Relaxed crystal structures

Mg3FeSi4O12 (Pm), relaxed in r2SCAN+U:
{"group": "Pm", "cell": {"a": 4.801, "b": 6.906, "c": 4.951, "beta": 90.01}, "sites": [["Mg", "1a", 0, 0, 0], ["Mg", "1a", 0.4748, 0, 0.5013], ["Mg", "1b", 0.5019, 0.5, 0.6136], ["Fe", "1b", 0.9675, 0.5, 0.1151], ["Si", "2c", 0.4861, 0.2498, 0.057], ["Si", "2c", 0.9881, 0.2494, 0.5581], ["O", "1a", 0.5883, 0, 0.0916], ["O", "1a", 0.8859, 0, 0.5899], ["O", "1b", 0.0907, 0.5, 0.5293], ["O", "1b", 0.392, 0.5, 0.02], ["O", "2c", 0.1831, 0.1972, 0.2589], ["O", "2c", 0.2897, 0.1963, 0.7595], ["O", "2c", 0.6813, 0.3007, 0.3579], ["O", "2c", 0.7892, 0.2989, 0.8542]]}
